Relaxed structures from a DFT study of these cases:
- the reaction Si* + F* + HCl(g) → SiCl* + HF(g) at a top Si atom (originally bonded to 3 O and 1 F) on α-cristobalite SiO2(101) with 4.9 F per nm²
- the reaction Si* + F* + SiCl4(g) → SiCl* + SiFCl3(g) at a top Si atom (originally bonded to 3 O and 1 F) on α-cristobalite SiO2(101) with 4.9 F per nm²
- a top Si atom (originally bonded to 3 O and 1 F) carrying 1 Cl (the surface has 1 F fewer) on α-cristobalite SiO2(101) with 4.9 F per nm²

They can include metastable forms and reference structures, such as a clean host or a free molecule. Learned potentials proposed many of the starting structures, and made any amorphous part.

A slab (F8H8O56Si32), relaxed in r2SCAN+rVV10 with the first 40 atoms held:
104
Lattice="12.8567 0 0 -2.0524 12.6918 0 0 0 27.5" pbc="T T F"
H 7.08 2.814 6
H 3.353 5.987 6
H -0.375 9.16 6
H 8.755 12.333 6
H 1.73 0.184 6.474
H 10.859 3.357 6.474
H 7.132 6.53 6.474
H 3.405 9.703 6.474
O 5.86 1.102 7.332
O 2.133 4.275 7.332
O 11.262 7.448 7.332
O 7.535 10.621 7.332
Si 6.589 2.542 7.355
Si 2.862 5.715 7.355
Si -0.866 8.888 7.355
Si 8.264 12.061 7.355
Si 2.254 0.295 7.843
O 9.267 0.518 7.773
Si 11.383 3.467 7.843
O 5.539 3.691 7.773
Si 7.656 6.64 7.843
O 1.812 6.864 7.773
Si 3.929 9.813 7.843
O 10.941 10.037 7.773
O 0 2.816 7.898
O 9.129 5.989 7.898
O 5.402 9.162 7.898
O 1.675 12.335 7.898
Si 5.232 0.017 8.345
O 2.383 1.84 8.29
Si 1.505 3.19 8.345
O 11.512 5.013 8.29
Si 10.634 6.363 8.345
O 7.785 8.186 8.29
Si 6.907 9.536 8.345
O 4.058 11.358 8.29
O 7.806 2.577 8.414
O 4.078 5.75 8.414
O 0.351 8.923 8.414
O 9.481 12.096 8.414
Si 9.104 1.719 8.845
Si 5.376 4.892 8.845
Si 1.649 8.065 8.845
Si 10.779 11.238 8.845
O 10.407 2.673 8.865
O 6.68 5.847 8.865
O 2.953 9.02 8.866
O -0.774 12.193 8.865
O 5.263 0.647 9.833
O 1.537 3.82 9.833
O 10.665 6.992 9.833
O 6.937 10.166 9.833
O 8.902 1.124 10.33
O 5.175 4.298 10.33
O 1.447 7.471 10.33
O 10.578 10.644 10.33
Si 4.707 0.375 11.322
O 0.234 2.115 11.316
Si 0.98 3.548 11.322
O 9.363 5.287 11.319
Si 10.109 6.721 11.322
O 5.636 8.46 11.317
Si 6.381 9.893 11.322
O 1.909 11.633 11.317
O 3.665 1.535 11.729
O -0.062 4.709 11.729
O 9.067 7.882 11.73
O 5.338 11.053 11.729
Si 9.511 1.281 11.821
Si 5.783 4.454 11.821
Si 2.056 7.627 11.82
Si -1.671 10.801 11.821
O 10.981 0.62 11.891
O 7.253 3.792 11.891
O 3.526 6.965 11.89
O -0.201 10.139 11.893
O 9.656 2.835 12.233
O 5.929 6.009 12.233
O 2.202 9.182 12.232
O -1.525 12.356 12.232
Si 12.489 0.997 12.307
Si 8.761 4.169 12.308
Si 5.034 7.342 12.308
Si 1.308 10.515 12.308
O 5.92 0.412 12.385
O 2.192 3.584 12.385
O 11.322 6.758 12.386
O 7.593 9.93 12.385
O 8.527 0.509 12.833
Si 3.499 2.738 12.795
O 4.797 3.685 12.833
Si -0.228 5.911 12.795
O 1.071 6.858 12.833
Si 8.901 9.085 12.795
O 10.199 10.033 12.834
Si 5.174 12.256 12.795
F 12.529 1.563 13.772
F 8.8 4.734 13.774
F 5.073 7.907 13.773
F 1.35 11.08 13.774
F 3.295 2.146 14.23
F -0.435 5.319 14.23
F 8.696 8.494 14.231
F 4.969 11.664 14.23

A slab (ClF7H8O56Si32), relaxed in r2SCAN+rVV10 with the first 40 atoms held:
104
Lattice="12.8567 0 0 -2.0524 12.6918 0 0 0 27.5" pbc="T T F"
H 7.08 2.814 6
H 3.353 5.987 6
H -0.375 9.16 6
H 8.755 12.333 6
H 1.73 0.184 6.474
H 10.859 3.357 6.474
H 7.132 6.53 6.474
H 3.405 9.703 6.474
O 5.86 1.102 7.332
O 2.133 4.275 7.332
O 11.262 7.448 7.332
O 7.535 10.621 7.332
Si 6.589 2.542 7.355
Si 2.862 5.715 7.355
Si -0.866 8.888 7.355
Si 8.264 12.061 7.355
Si 2.254 0.295 7.843
O 9.267 0.518 7.773
Si 11.383 3.467 7.843
O 5.539 3.691 7.773
Si 7.656 6.64 7.843
O 1.812 6.864 7.773
Si 3.929 9.813 7.843
O 10.941 10.037 7.773
O 0 2.816 7.898
O 9.129 5.989 7.898
O 5.402 9.162 7.898
O 1.675 12.335 7.898
Si 5.232 0.017 8.345
O 2.383 1.84 8.29
Si 1.505 3.19 8.345
O 11.512 5.013 8.29
Si 10.634 6.363 8.345
O 7.785 8.186 8.29
Si 6.907 9.536 8.345
O 4.058 11.358 8.29
O 7.806 2.577 8.414
O 4.078 5.75 8.414
O 0.351 8.923 8.414
O 9.481 12.096 8.414
Si 9.104 1.719 8.845
Si 5.376 4.891 8.846
Si 1.649 8.064 8.845
Si 10.779 11.238 8.845
O 10.408 2.674 8.866
O 6.68 5.846 8.865
O 2.952 9.02 8.865
O -0.774 12.193 8.865
O 5.266 0.645 9.832
O 1.534 3.821 9.832
O 10.665 6.993 9.833
O 6.937 10.167 9.832
O 8.903 1.126 10.331
O 5.175 4.299 10.332
O 1.448 7.471 10.331
O 10.579 10.647 10.332
Si 4.709 0.392 11.324
O 0.246 2.126 11.341
Si 0.989 3.56 11.327
O 9.363 5.295 11.325
Si 10.11 6.727 11.324
O 5.635 8.469 11.323
Si 6.381 9.902 11.323
O 1.901 11.656 11.34
O 3.679 1.57 11.71
O -0.053 4.722 11.731
O 9.07 7.891 11.728
O 5.341 11.065 11.729
Si 9.515 1.286 11.819
Si 5.785 4.459 11.822
Si 2.059 7.636 11.82
Si -1.669 10.806 11.822
O 10.987 0.628 11.884
O 7.255 3.796 11.89
O 3.527 6.971 11.893
O -0.199 10.143 11.894
O 9.659 2.841 12.23
O 5.933 6.016 12.227
O 2.209 9.193 12.22
O -1.522 12.36 12.235
Si 12.492 1.001 12.317
Si 8.762 4.172 12.31
Si 5.036 7.347 12.309
Si 1.308 10.521 12.315
O 5.926 0.429 12.383
O 2.21 3.61 12.38
O 11.324 6.767 12.386
O 7.595 9.94 12.385
O 8.533 0.516 12.836
Si 3.503 2.745 12.811
O 4.803 3.697 12.845
Si -0.224 5.924 12.796
O 1.072 6.876 12.838
Si 8.902 9.092 12.794
O 10.201 10.039 12.837
Si 5.176 12.268 12.794
F 12.514 1.55 13.789
F 8.799 4.729 13.779
F 5.075 7.905 13.778
F 1.344 11.061 13.79
F -0.428 5.331 14.232
F 8.694 8.499 14.229
F 4.965 11.678 14.229
Cl 3.221 1.952 14.638
